Relaxed structures from a DFT study of an O vacancy near the interface of amorphous SiO2 on monolayer MoS2

They can include metastable forms and reference structures, such as a clean host or a free molecule. Learned potentials proposed many of the starting structures, and made any amorphous part.

A reaction's end (FH9Mo16O85S32Si41), relaxed in r2SCAN+rVV10:
184
Lattice="12.6898 0 0 0 10.9897 0 0 0 22.2049" pbc="T T T"
S 7.213 0.123 1.55
S 10.391 0.116 1.55
S 2.46 2.876 1.55
S 8.803 2.866 1.543
S 11.978 2.871 1.535
S 0.879 5.627 1.547
S 10.392 5.621 1.544
S 5.629 8.366 1.549
S 8.807 8.373 1.545
S 0.871 0.119 1.552
S 4.042 0.126 1.553
S 5.629 2.869 1.552
S 4.042 5.614 1.554
S 7.211 5.607 1.551
S 2.467 8.365 1.582
S 11.967 8.364 1.562
Mo 0.874 1.956 3.099
Mo 4.044 1.957 3.108
Mo 7.218 1.954 3.106
Mo 10.392 1.956 3.097
Mo 2.458 4.704 3.113
Mo 5.627 4.698 3.11
Mo 8.808 4.697 3.099
Mo 11.977 4.709 3.09
Mo 0.867 7.449 3.116
Mo 4.051 7.44 3.114
Mo 7.224 7.447 3.093
Mo 10.384 7.448 3.108
Mo 2.46 10.206 3.117
Mo 5.629 10.201 3.109
Mo 8.797 10.194 3.106
Mo 11.977 10.196 3.115
S 11.98 2.889 4.631
S 5.646 8.356 4.648
S 0.873 0.13 4.668
S 4.045 0.133 4.669
S 7.215 0.125 4.666
S 10.378 0.122 4.653
S 2.454 2.869 4.667
S 5.632 2.868 4.668
S 8.809 2.869 4.66
S 0.864 5.615 4.668
S 4.045 5.612 4.673
S 7.223 5.616 4.656
S 10.388 5.611 4.655
S 2.46 8.366 4.671
S 8.794 8.359 4.658
S 11.968 8.363 4.674
H 4.828 8.626 6.93
H 10.945 0.875 7.11
O 11.794 1.33 7.153
H 12.007 6.759 7.417
O 4.558 9.395 7.441
O 11.275 3.943 7.702
H 10.224 8.277 7.691
O 9.649 9.06 7.702
O 11.145 6.626 7.827
F 2.458 4.803 7.922
O 7.158 9.788 7.999
Si 12.035 2.571 8.169
Si 5.624 10.038 8.471
O 5.201 0.602 8.625
H 3.071 4.923 8.625
Si 10.944 5.227 8.651
Si 8.393 9 8.712
O 2.994 2.088 8.814
O 9.399 5.233 9.141
O 8 7.469 9.078
Si 1.442 2.338 9.21
O 5.407 3.082 9.347
Si 4.464 1.776 9.44
O 6.67 5.275 9.415
O 11.361 2.201 9.644
Si 8.084 6.006 9.726
O 0.901 0.887 9.834
O 12.02 5.136 9.853
O 5.561 9.346 9.932
O 4.054 5.138 10.144
O 8.722 9.73 10.115
Si 5.531 4.44 10.196
O 1.344 3.455 10.428
O 11.166 10.687 10.444
Si 12.097 1.017 10.488
O 1.674 6.055 10.51
O 3.75 7.619 10.675
Si 0.613 4.858 10.781
O 4.358 1.503 11.036
Si 3.182 6.181 11.049
Si 9.658 10.623 11.045
O 9.066 1.155 11.121
Si 4.534 8.939 11.09
O 8.153 5.96 11.346
O 3.427 10.096 11.311
O 5.809 4.304 11.791
O 12.374 1.431 12.037
O 10.581 5.924 12.013
Si 3.708 0.489 12.111
O 9.17 3.594 12.183
O 6.968 2.116 12.388
Si 8.593 2.088 12.36
O 0.215 4.975 12.365
Si 9.168 5.218 12.352
O 5.413 8.717 12.437
O 0.735 10.054 12.512
O 2.335 1.138 12.65
O 9.671 10.022 12.558
O 3.226 5.925 12.655
O 12.517 7.591 12.754
Si 0.814 0.647 12.89
Si 11.888 6.115 12.941
Si 6.028 3.272 13.013
O 4.747 0.094 13.3
Si 0.704 8.744 13.452
O 2.228 8.186 13.638
Si 5.736 9.826 13.582
O 7.262 10.317 13.56
O 9.049 1.292 13.714
O 4.631 2.751 13.655
Si 8.823 10.663 13.796
O 8.865 5.555 13.895
Si 2.805 6.714 14.015
O 6.828 3.921 14.275
O 0.457 0.845 14.445
O 11.388 6.008 14.482
O 1.604 5.989 14.859
O 4.138 6.833 14.938
O 0.093 9.236 14.887
O 5.463 9.148 15.014
Si 9.869 6.026 15.069
Si 4.035 2.814 15.169
O 2.783 3.8 15.16
O 9.334 10.061 15.187
O 9.255 7.45 15.529
Si 0.277 10.695 15.579
O 3.549 1.369 15.697
Si 6.733 3.675 15.879
Si 1.787 4.789 15.942
Si 4.785 7.97 15.885
O 5.162 3.407 16.183
O 7.582 2.357 16.328
O 9.883 4.985 16.304
Si 9.217 8.879 16.277
O 0.481 3.928 16.418
O 11.736 0.168 16.473
O 1.621 10.685 16.472
O 7.322 4.913 16.752
O 3.621 8.655 16.78
Si 2.665 0.833 16.942
O 5.912 7.404 16.922
O 7.844 9.137 17.128
O 10.509 8.873 17.23
O 2.443 5.395 17.301
O 9.582 1.122 17.52
Si 8.788 4.901 17.495
O 1.879 2.055 17.646
Si 11.13 0.817 17.814
Si 8.32 2.083 17.76
Si 0.586 3.038 17.8
O 3.641 0.095 17.994
Si 6.652 8.413 17.98
O 11.957 2.177 18.146
Si 3.832 9.482 18.162
O 8.88 3.511 18.314
O 9.091 6.137 18.464
O 5.426 9.341 18.556
H 6.723 0.755 18.652
O 12.653 8.531 18.719
Si 11.126 9.077 18.71
O 7.291 1.502 18.86
Si 2.091 5.234 18.893
O 0.936 4.077 18.994
O 11.197 10.687 18.997
O 2.696 8.935 19.172
O 7.379 7.821 19.297
H 3.897 4.061 19.507
O 1.541 6.607 19.501
Si 8.856 7.217 19.65
Si 1.297 8.198 19.595
O 3.416 4.859 19.74
O 10.085 8.288 19.687
O 8.839 6.548 21.112
O 0.906 8.679 21.082
H 8.058 6.07 21.407
H 1.588 8.644 21.765

A reaction's end (FH9Mo16O85S32Si41), relaxed in r2SCAN+rVV10:
184
Lattice="12.6898 0 0 0 10.9897 0 0 0 22.2049" pbc="T T T"
S 4.034 0.045 1.543
S 7.211 0.043 1.548
S 10.383 0.037 1.549
S 2.448 2.797 1.542
S 5.628 2.791 1.542
S 8.8 2.783 1.544
S 11.969 2.789 1.541
S 0.865 5.544 1.547
S 4.035 5.537 1.546
S 7.209 5.532 1.545
S 10.388 5.537 1.544
S 5.624 8.288 1.546
S 8.801 8.297 1.55
S 0.86 0.043 1.552
S 2.456 8.287 1.574
S 11.96 8.284 1.557
Mo 0.866 1.877 3.101
Mo 4.039 1.88 3.093
Mo 7.212 1.874 3.103
Mo 10.385 1.871 3.103
Mo 2.451 4.625 3.105
Mo 5.622 4.62 3.101
Mo 8.801 4.616 3.097
Mo 11.969 4.622 3.098
Mo 0.859 7.369 3.112
Mo 4.043 7.364 3.106
Mo 7.217 7.369 3.094
Mo 10.378 7.367 3.106
Mo 2.451 10.128 3.111
Mo 5.622 10.123 3.103
Mo 8.794 10.117 3.11
Mo 11.966 10.116 3.112
S 11.973 2.796 4.649
S 5.635 8.281 4.647
S 7.206 0.048 4.665
S 10.376 0.04 4.662
S 0.862 0.051 4.668
S 4.037 0.063 4.653
S 2.454 2.791 4.656
S 5.624 2.79 4.658
S 8.8 2.788 4.66
S 0.86 5.536 4.665
S 4.04 5.534 4.662
S 7.215 5.535 4.653
S 10.378 5.53 4.652
S 2.454 8.289 4.663
S 8.789 8.279 4.66
S 11.961 8.282 4.67
H 4.707 8.787 6.862
H 11.807 6.738 7.234
F 11.162 1.462 7.256
O 4.524 9.586 7.365
O 10.773 3.969 7.704
O 10.973 6.642 7.707
H 10.165 8.231 7.657
O 9.638 9.049 7.683
H 1.132 2.929 7.769
O 7.149 9.809 7.915
Si 10.471 2.475 8.249
O 8.9 2.148 8.325
Si 5.637 10.078 8.426
Si 10.769 5.307 8.623
O 5.353 0.65 8.711
Si 8.379 9.071 8.676
O 3.158 2.088 8.976
Si 1.585 2.41 9.066
H 8.544 1.893 9.184
O 7.937 7.593 9.163
O 9.306 5.388 9.298
O 0.775 1.032 9.451
O 5.57 3.105 9.498
O 6.578 5.43 9.53
Si 4.632 1.799 9.566
O 11.218 2.35 9.688
O 11.976 5.218 9.687
Si 7.985 6.154 9.848
O 5.535 9.269 9.821
O 8.694 9.882 10.04
O 1.241 3.489 10.249
Si 12.095 1.138 10.315
Si 5.524 4.493 10.314
O 4.015 5.057 10.267
O 11.15 10.809 10.317
O 1.64 6.074 10.411
Si 0.547 4.898 10.634
O 3.736 7.593 10.684
Si 3.124 6.161 11.032
Si 4.558 8.908 11.033
Si 9.669 10.716 10.977
O 9.025 1.237 11.097
O 4.525 1.48 11.15
O 3.489 10.098 11.283
O 8.071 6.091 11.468
O 12.507 1.463 11.851
O 5.848 4.369 11.905
O 10.534 5.978 11.99
Si 3.778 0.455 12.142
O 9.123 3.658 12.153
O 0.153 4.973 12.223
Si 8.584 2.144 12.376
Si 9.127 5.28 12.375
O 5.489 8.72 12.351
O 0.74 10.045 12.436
O 6.968 2.14 12.459
O 9.732 10.094 12.479
O 2.381 1.109 12.608
O 3.091 5.936 12.646
O 12.525 7.585 12.724
Si 0.843 0.643 12.787
Si 11.877 6.112 12.878
Si 6.043 3.304 13.095
O 4.756 0.026 13.365
Si 0.687 8.761 13.417
Si 5.807 9.787 13.535
O 7.317 10.334 13.482
O 9.099 1.319 13.691
O 4.649 2.776 13.735
O 2.205 8.217 13.668
Si 8.874 10.684 13.74
O 8.888 5.536 13.941
Si 2.763 6.73 14.018
O 0.411 0.873 14.321
O 6.86 3.925 14.358
O 11.428 5.954 14.432
O 0.037 9.29 14.821
O 1.585 6.015 14.898
O 4.134 6.819 14.894
O 5.607 9.042 14.942
Si 9.933 6.004 15.076
O 9.377 10.049 15.119
Si 4.06 2.86 15.248
O 2.816 3.856 15.246
O 9.356 7.446 15.519
Si 0.253 10.756 15.494
O 3.572 1.409 15.748
Si 4.83 7.94 15.827
Si 6.765 3.684 15.958
Si 1.787 4.835 15.997
Si 9.265 8.886 16.234
O 5.19 3.443 16.266
O 9.954 4.981 16.326
O 11.742 0.259 16.416
O 7.594 2.353 16.404
O 1.611 10.726 16.366
O 0.492 3.95 16.457
O 3.678 8.702 16.673
O 7.389 4.915 16.815
Si 2.647 0.833 16.939
O 5.921 7.368 16.901
O 7.872 9.114 17.058
O 10.547 8.93 17.201
O 2.409 5.466 17.361
Si 8.869 4.896 17.527
O 9.587 1.084 17.563
O 1.853 2.034 17.669
Si 11.155 0.832 17.801
Si 8.358 2.084 17.822
Si 0.586 3.047 17.828
Si 6.681 8.399 17.925
O 3.589 0.061 17.996
Si 3.858 9.456 18.099
O 11.938 2.21 18.157
O 8.965 3.504 18.342
O 9.179 6.133 18.49
O 5.456 9.34 18.489
O 12.687 8.495 18.686
Si 11.177 9.087 18.681
H 6.782 0.779 18.777
O 7.341 1.54 18.953
O 0.95 4.065 19.034
Si 2.084 5.243 18.953
O 11.298 10.692 18.965
O 2.747 8.822 19.085
O 7.42 7.821 19.241
H 3.924 4.087 19.498
O 1.515 6.584 19.619
Si 8.898 7.243 19.636
Si 1.325 8.187 19.584
O 10.119 8.324 19.659
O 3.428 4.863 19.767
O 0.96 8.799 21.03
O 8.859 6.612 21.114
H 8.081 6.128 21.406
H 1.617 8.732 21.734

A reaction's end (FH9Mo16O85S32Si41), relaxed in r2SCAN+rVV10:
184
Lattice="12.6898 0 0 0 10.9897 0 0 0 22.2049" pbc="T T T"
S 0.877 0.245 1.514
S 10.397 0.244 1.516
S 4.05 0.253 1.514
S 7.22 0.251 1.514
S 2.464 3.004 1.512
S 5.638 2.998 1.516
S 8.81 2.997 1.511
S 11.983 3.002 1.502
S 4.051 5.743 1.519
S 7.217 5.732 1.524
S 10.401 5.748 1.518
S 0.882 5.756 1.514
S 2.473 8.492 1.548
S 5.636 8.493 1.513
S 8.815 8.497 1.511
S 11.973 8.49 1.53
Mo 0.879 2.082 3.063
Mo 4.052 2.085 3.068
Mo 7.225 2.081 3.072
Mo 10.398 2.085 3.063
Mo 2.464 4.832 3.075
Mo 5.633 4.824 3.078
Mo 8.816 4.826 3.072
Mo 11.985 4.837 3.063
Mo 0.873 7.577 3.084
Mo 4.06 7.57 3.078
Mo 7.23 7.575 3.06
Mo 10.392 7.577 3.079
Mo 2.468 10.334 3.078
Mo 5.636 10.328 3.072
Mo 8.802 10.32 3.07
Mo 11.985 10.322 3.08
S 10.383 0.248 4.615
S 0.883 0.255 4.63
S 4.052 0.263 4.628
S 7.22 0.251 4.631
S 2.461 2.996 4.627
S 5.637 2.993 4.632
S 8.815 2.995 4.628
S 11.987 3.014 4.598
S 0.875 5.744 4.635
S 4.05 5.741 4.636
S 7.228 5.745 4.626
S 10.397 5.741 4.632
S 2.468 8.496 4.636
S 5.653 8.486 4.616
S 8.799 8.488 4.624
S 11.976 8.493 4.644
H 11.027 0.994 6.888
H 4.51 8.712 6.96
O 11.889 1.376 7.092
O 4.479 9.597 7.333
O 11.357 3.976 7.716
H 10.246 8.32 7.726
O 9.614 9.056 7.692
O 7.1 9.709 7.978
O 11.301 6.68 8.082
Si 12.072 2.575 8.161
H 12.178 7.068 8.195
Si 5.573 10.001 8.451
F 0.818 9.147 8.607
Si 11.017 5.211 8.736
Si 8.355 8.957 8.694
O 5.264 0.566 8.779
O 2.999 1.991 8.857
H 0.944 9.993 8.986
O 9.447 5.186 9.135
O 8.03 7.415 9.068
Si 1.448 2.228 9.249
O 5.377 3.094 9.365
O 6.745 5.2 9.427
Si 4.484 1.768 9.509
O 11.359 2.131 9.597
Si 8.136 5.959 9.728
O 0.852 0.735 9.766
O 5.422 9.117 9.796
O 12.024 4.949 9.969
O 8.636 9.707 10.101
Si 5.569 4.441 10.23
O 4.174 5.243 10.225
Si 12.046 0.927 10.444
O 11.109 10.607 10.397
O 1.336 3.266 10.529
O 1.676 5.859 10.512
O 3.481 7.67 10.785
Si 0.63 4.689 10.88
Si 4.439 8.91 11.044
Si 9.607 10.568 11.024
O 9.06 1.114 11.12
O 4.36 1.579 11.118
Si 3.153 6.14 11.08
O 3.452 10.176 11.226
O 8.218 5.937 11.349
O 5.878 4.257 11.819
O 12.355 1.332 11.985
Si 3.709 0.505 12.131
O 10.628 5.841 12.056
O 9.169 3.54 12.195
O 6.97 2.047 12.428
Si 8.593 2.034 12.373
Si 9.195 5.164 12.368
O 5.377 8.715 12.359
O 0.245 4.857 12.461
O 0.747 9.975 12.506
O 9.646 9.955 12.53
O 2.304 1.099 12.654
O 3.182 5.868 12.69
O 12.573 7.491 12.784
Si 0.792 0.574 12.87
Si 6.043 3.222 13.041
Si 11.924 6.026 12.999
O 4.717 0.048 13.321
Si 0.72 8.68 13.473
Si 5.718 9.775 13.543
O 7.245 10.27 13.524
O 9.062 1.222 13.714
O 4.633 2.721 13.681
O 2.248 8.154 13.699
Si 8.809 10.595 13.777
O 8.877 5.497 13.909
Si 2.798 6.663 14.05
O 6.842 3.855 14.313
O 0.404 0.789 14.414
O 11.395 5.955 14.532
O 1.593 5.96 14.908
O 0.071 9.189 14.885
O 4.143 6.752 14.959
O 5.48 9.054 14.958
Si 9.867 5.962 15.097
Si 4.031 2.783 15.192
O 2.781 3.772 15.189
O 9.321 9.981 15.161
O 9.242 7.378 15.561
Si 0.25 10.654 15.567
O 3.536 1.336 15.706
Si 6.731 3.616 15.915
Si 4.798 7.912 15.871
Si 1.782 4.751 15.98
O 5.157 3.361 16.214
O 9.875 4.914 16.327
Si 9.209 8.824 16.276
O 7.569 2.294 16.371
O 0.475 3.887 16.447
O 1.603 10.653 16.447
O 11.718 0.135 16.467
O 3.639 8.628 16.747
O 7.318 4.853 16.791
Si 2.648 0.789 16.942
O 5.919 7.361 16.92
O 7.842 9.103 17.127
O 10.507 8.837 17.221
O 2.437 5.346 17.345
Si 8.787 4.839 17.525
O 9.57 1.055 17.554
O 1.864 2.003 17.662
Si 11.125 0.765 17.824
Si 8.313 2.022 17.8
Si 0.575 2.989 17.823
O 3.618 0.042 17.993
Si 6.653 8.372 17.979
Si 3.831 9.431 18.145
O 11.942 2.13 18.159
O 8.88 3.45 18.347
O 9.097 6.077 18.488
O 5.423 9.299 18.55
H 6.722 0.696 18.704
O 12.655 8.458 18.692
Si 11.134 9.022 18.699
O 7.289 1.444 18.907
Si 2.079 5.177 18.935
O 0.925 4.018 19.025
O 11.223 10.628 18.997
O 2.701 8.854 19.142
O 7.383 7.78 19.291
O 1.526 6.549 19.546
H 3.876 3.996 19.562
Si 1.295 8.144 19.585
Si 8.859 7.176 19.654
O 10.093 8.24 19.679
O 3.399 4.798 19.788
O 8.833 6.53 21.126
O 0.9 8.679 21.052
H 8.038 6.086 21.437
H 1.582 8.682 21.736

A reaction's end (FH9Mo16O85S32Si41), relaxed in r2SCAN+rVV10:
184
Lattice="12.6898 0 0 0 10.9897 0 0 0 22.2049" pbc="T T T"
S 0.971 0.066 1.591
S 4.145 0.068 1.583
S 7.322 0.065 1.587
S 10.495 0.062 1.592
S 2.558 2.821 1.579
S 5.737 2.816 1.579
S 8.912 2.809 1.585
S 12.079 2.813 1.581
S 0.975 5.568 1.584
S 4.146 5.561 1.584
S 7.318 5.556 1.586
S 10.495 5.563 1.58
S 2.565 8.312 1.607
S 5.735 8.313 1.582
S 8.912 8.322 1.587
S 12.069 8.31 1.598
Mo 0.977 1.901 3.14
Mo 4.149 1.904 3.131
Mo 7.321 1.898 3.139
Mo 10.498 1.895 3.144
Mo 2.561 4.649 3.142
Mo 5.732 4.644 3.14
Mo 8.911 4.643 3.137
Mo 12.079 4.647 3.136
Mo 0.97 7.393 3.148
Mo 4.154 7.389 3.143
Mo 7.326 7.394 3.131
Mo 10.488 7.392 3.144
Mo 5.732 10.146 3.143
Mo 8.906 10.141 3.151
Mo 12.079 10.14 3.154
Mo 2.563 10.151 3.15
S 0.976 0.075 4.708
S 4.148 0.086 4.693
S 7.317 0.072 4.703
S 10.49 0.065 4.705
S 2.566 2.815 4.694
S 5.732 2.814 4.696
S 8.908 2.813 4.697
S 12.086 2.821 4.69
S 0.97 5.56 4.702
S 4.149 5.56 4.7
S 7.323 5.562 4.692
S 10.49 5.557 4.689
S 2.564 8.311 4.7
S 5.745 8.305 4.687
S 8.899 8.302 4.698
S 12.073 8.304 4.709
H 4.617 8.647 7.035
H 11.238 1.551 7.152
H 11.799 6.745 7.327
H 8.426 1.856 7.449
O 4.503 9.535 7.383
F 1.036 2.968 7.746
O 10.71 3.967 7.671
H 10.136 8.243 7.707
O 9.615 9.065 7.733
O 10.941 6.636 7.75
O 7.126 9.824 7.944
Si 10.514 2.406 8.1
O 8.958 1.966 8.242
Si 5.605 10.072 8.439
Si 10.715 5.272 8.627
O 5.287 0.649 8.658
Si 8.346 9.073 8.717
O 3.105 2.081 8.962
Si 1.547 2.385 9.125
O 7.89 7.583 9.156
O 9.25 5.367 9.292
O 0.733 1.012 9.451
Si 4.588 1.791 9.541
O 5.505 3.107 9.464
O 6.524 5.43 9.515
O 11.17 2.295 9.596
O 11.919 5.159 9.695
Si 7.937 6.143 9.843
O 5.503 9.295 9.85
O 8.646 9.847 10.101
Si 12.026 1.113 10.291
O 1.207 3.472 10.278
Si 5.473 4.488 10.295
O 3.963 5.053 10.253
O 11.114 10.766 10.32
O 1.586 6.061 10.399
Si 0.497 4.885 10.642
O 3.691 7.591 10.646
Si 3.075 6.163 11.013
Si 4.504 8.903 11.037
Si 9.635 10.709 11.001
O 9.049 1.232 11.138
O 4.482 1.457 11.12
O 3.425 10.086 11.281
O 8.02 6.078 11.463
O 12.445 1.467 11.822
O 5.796 4.357 11.883
O 10.486 5.982 11.988
Si 3.725 0.45 12.125
O 9.09 3.659 12.182
O 0.109 4.975 12.231
O 6.933 2.136 12.436
Si 8.555 2.139 12.379
Si 9.081 5.279 12.378
O 5.415 8.703 12.367
O 0.688 10.052 12.418
O 9.706 10.09 12.511
O 2.326 1.117 12.573
O 3.05 5.956 12.629
O 12.481 7.588 12.712
Si 0.786 0.652 12.761
Si 11.829 6.119 12.876
Si 6.008 3.294 13.073
O 4.706 0.027 13.347
Si 0.636 8.771 13.402
Si 5.754 9.786 13.533
O 7.268 10.317 13.473
O 9.028 1.322 13.721
O 4.612 2.769 13.713
O 2.157 8.232 13.657
Si 8.822 10.686 13.75
O 8.838 5.559 13.941
Si 2.719 6.745 14.003
O 0.361 0.885 14.297
O 6.818 3.926 14.337
O 11.381 5.969 14.431
O 12.675 9.302 14.804
O 1.541 6.021 14.877
O 4.086 6.833 14.885
O 5.547 9.063 14.952
Si 9.885 6.016 15.075
O 9.31 10.06 15.14
Si 4.017 2.865 15.222
O 2.766 3.853 15.209
O 9.309 7.454 15.53
Si 0.206 10.768 15.473
O 3.535 1.415 15.731
Si 4.778 7.949 15.828
Si 6.717 3.695 15.938
Si 1.745 4.835 15.968
O 5.139 3.462 16.242
Si 9.218 8.892 16.246
O 9.909 4.991 16.324
O 1.569 10.735 16.338
O 11.702 0.271 16.405
O 7.537 2.363 16.396
O 0.449 3.957 16.435
O 3.621 8.694 16.682
O 7.342 4.927 16.796
Si 2.604 0.839 16.917
O 5.871 7.375 16.901
O 7.83 9.112 17.084
O 10.51 8.938 17.202
O 2.379 5.46 17.33
O 9.542 1.104 17.546
Si 8.816 4.908 17.518
O 1.808 2.039 17.646
Si 11.109 0.847 17.786
Si 8.307 2.094 17.811
Si 0.544 3.055 17.807
Si 6.628 8.399 17.934
O 3.543 0.069 17.979
O 11.895 2.223 18.143
Si 3.807 9.464 18.099
O 8.905 3.517 18.337
O 9.122 6.144 18.487
O 5.404 9.345 18.493
O 12.634 8.514 18.726
Si 11.124 9.105 18.687
H 6.734 0.782 18.757
O 7.297 1.539 18.943
Si 2.052 5.246 18.922
O 0.915 4.073 19.011
O 11.245 10.712 18.958
O 2.696 8.85 19.096
O 7.356 7.816 19.255
H 3.915 4.115 19.438
O 1.483 6.588 19.585
Si 8.844 7.252 19.636
Si 1.286 8.19 19.595
O 3.399 4.868 19.735
O 10.054 8.345 19.657
O 8.828 6.624 21.118
O 0.951 8.757 21.067
H 8.07 6.106 21.404
H 1.642 8.707 21.739

A reaction's end (FH9Mo16O85S32Si41), relaxed in HSE06+D3(BJ):
184
Lattice="12.6898 0 0 0 10.9897 0 0 0 22.2049" pbc="T T T"
S 0.848 0.185 1.542
S 4.02 0.191 1.542
S 7.191 0.188 1.541
S 10.368 0.182 1.542
S 2.437 2.94 1.541
S 5.608 2.934 1.544
S 8.78 2.932 1.536
S 11.955 2.937 1.527
S 0.856 5.69 1.538
S 4.02 5.677 1.544
S 7.188 5.671 1.545
S 10.371 5.686 1.537
S 5.607 8.43 1.54
S 8.786 8.438 1.536
S 2.444 8.43 1.571
S 11.944 8.43 1.551
Mo 0.851 2.02 3.071
Mo 4.022 2.021 3.079
Mo 7.196 2.019 3.079
Mo 10.369 2.022 3.069
Mo 2.435 4.768 3.083
Mo 5.604 4.762 3.082
Mo 8.786 4.762 3.072
Mo 11.955 4.774 3.064
Mo 0.844 7.513 3.084
Mo 4.028 7.504 3.082
Mo 7.203 7.511 3.065
Mo 10.362 7.514 3.079
Mo 2.438 10.27 3.084
Mo 5.606 10.266 3.079
Mo 8.774 10.258 3.078
Mo 11.956 10.261 3.085
S 0.854 0.193 4.617
S 4.022 0.197 4.617
S 7.192 0.189 4.617
S 10.356 0.188 4.603
S 2.431 2.933 4.617
S 5.608 2.932 4.619
S 8.786 2.934 4.613
S 11.958 2.954 4.584
S 0.842 5.681 4.617
S 4.022 5.677 4.622
S 7.2 5.681 4.609
S 10.367 5.677 4.608
S 2.436 8.43 4.618
S 5.623 8.419 4.595
S 8.773 8.424 4.608
S 11.947 8.428 4.622
H 4.854 8.751 6.77
H 10.973 0.986 6.906
O 11.839 1.352 7.106
H 12.036 6.745 7.449
O 4.544 9.432 7.37
O 11.278 3.931 7.709
H 10.186 8.212 7.692
O 9.599 8.982 7.675
F 2.59 4.889 7.835
O 11.168 6.608 7.836
O 7.127 9.753 7.982
Si 12.043 2.559 8.158
Si 5.594 10.026 8.437
O 5.199 0.591 8.643
H 3.155 4.99 8.571
Si 10.948 5.213 8.656
Si 8.359 8.97 8.7
O 2.986 2.071 8.822
O 9.403 5.237 9.136
O 7.97 7.452 9.118
Si 1.433 2.308 9.212
O 5.393 3.065 9.374
O 6.685 5.231 9.438
Si 4.453 1.76 9.452
O 11.358 2.158 9.615
Si 8.085 5.983 9.742
O 0.889 0.853 9.811
O 12.016 5.109 9.86
O 5.492 9.291 9.867
O 8.702 9.741 10.074
Si 5.535 4.419 10.223
O 4.076 5.142 10.163
O 1.326 3.42 10.429
O 11.145 10.662 10.44
Si 12.088 0.981 10.466
O 1.677 6.007 10.509
O 3.709 7.603 10.725
Si 0.607 4.824 10.786
O 4.337 1.482 11.043
Si 9.633 10.61 11.025
O 9.052 1.143 11.119
Si 3.173 6.152 11.068
Si 4.517 8.922 11.074
O 3.42 10.08 11.311
O 8.165 5.923 11.358
O 5.802 4.28 11.817
O 12.374 1.389 12.013
O 10.583 5.898 12.022
Si 3.695 0.466 12.115
O 9.188 3.568 12.202
O 6.982 2.114 12.421
Si 8.602 2.068 12.369
O 0.211 4.951 12.366
Si 9.178 5.189 12.366
O 5.445 8.733 12.39
O 0.739 10.016 12.519
O 9.627 9.988 12.527
O 2.322 1.103 12.658
O 3.2 5.881 12.668
O 12.506 7.566 12.765
Si 0.802 0.611 12.881
Si 11.888 6.088 12.946
Si 6.038 3.263 13.046
O 4.732 0.072 13.3
Si 0.698 8.712 13.462
Si 5.732 9.813 13.565
O 7.25 10.318 13.582
O 9.067 1.257 13.708
O 4.652 2.734 13.697
O 2.208 8.134 13.658
Si 8.818 10.634 13.783
O 8.879 5.527 13.906
Si 2.791 6.668 14.028
O 6.833 3.919 14.303
O 0.42 0.818 14.426
O 11.395 5.973 14.486
O 1.612 5.939 14.889
O 4.133 6.795 14.929
O 0.093 9.214 14.89
O 5.446 9.106 14.975
Si 9.882 5.999 15.077
Si 4.065 2.797 15.211
O 2.804 3.766 15.21
O 9.344 10.02 15.161
O 9.276 7.422 15.531
Si 0.286 10.675 15.568
O 3.6 1.353 15.747
Si 6.753 3.664 15.903
Si 4.784 7.937 15.861
Si 1.799 4.75 15.978
O 5.189 3.399 16.217
O 7.599 2.342 16.338
O 9.901 4.971 16.318
Si 9.22 8.854 16.264
O 1.652 10.67 16.418
O 11.772 0.139 16.496
O 0.501 3.882 16.453
O 7.35 4.889 16.783
O 3.629 8.62 16.761
O 5.918 7.376 16.888
Si 2.682 0.795 16.952
O 7.839 9.11 17.096
O 10.496 8.862 17.234
O 2.44 5.364 17.336
O 9.606 1.097 17.508
Si 8.818 4.87 17.515
O 1.883 1.996 17.668
Si 11.146 0.786 17.824
Si 8.348 2.056 17.759
Si 0.605 2.99 17.829
Si 6.655 8.378 17.949
O 3.626 0.033 18.012
O 11.971 2.139 18.172
Si 3.831 9.423 18.154
O 8.914 3.474 18.317
O 9.124 6.083 18.506
O 5.425 9.287 18.541
H 6.755 0.73 18.654
O 12.645 8.503 18.721
Si 11.121 9.051 18.71
O 7.328 1.468 18.862
Si 2.084 5.203 18.924
O 0.961 4.02 19.025
O 11.194 10.656 19.005
O 2.698 8.854 19.15
O 7.391 7.781 19.254
H 3.917 4.084 19.549
O 1.493 6.562 19.519
Si 1.287 8.158 19.593
Si 8.859 7.191 19.652
O 10.085 8.261 19.686
O 3.413 4.864 19.778
O 8.807 6.563 21.128
O 0.922 8.667 21.074
H 8.014 6.117 21.431
H 1.606 8.631 21.75
